Relaxed surfaces of ZrSi (Cmcm)

Miller indices refer to the conventional cell with roughly a = 3.8 Å, b = 9.9 Å, c = 3.7 Å. A slab's termination, or an adsorbate's site, needn't be the most stable one. Unless it was free, the lattice is the bulk crystal's, which may come from another functional.

A (010) slab (4 Si and 4 Zr atoms), relaxed in RPBE:
8
Lattice="3.7976 0 0 0 3.7891 0 0 0 22.9062" pbc="T T F"
Zr 0 2.842 7.706
Si 1.899 0.947 7.895
Si 1.899 2.842 9.764
Zr 0 0.947 10.345
Zr 1.899 2.842 12.561
Si 0 0.947 13.143
Si 0 2.842 15.011
Zr 1.899 0.947 15.2

A (010) slab with C added as an adsorbate (1 C, 8 Si and 8 Zr atoms), relaxed in RPBE with the first 8 atoms held:
17
Lattice="3.7976 3.7891 0 -3.7976 3.7891 0 0 0 22.9062" pbc="T T F"
Zr 0 2.842 6.456
Zr 0 6.631 6.456
Si -1.899 4.736 6.645
Si 1.899 4.736 6.645
Si -1.899 2.842 8.514
Si 1.899 2.842 8.514
Zr 0 0.947 9.095
Zr 0 4.736 9.095
Zr -1.899 2.842 11.352
Zr 1.898 2.842 11.352
Si 0 0.947 11.823
Si 0 4.736 11.869
Si 0 3.019 13.94
Si 0 6.454 13.94
Zr -2.065 4.736 14.021
Zr 2.064 4.736 14.021
C 0 4.736 14.801
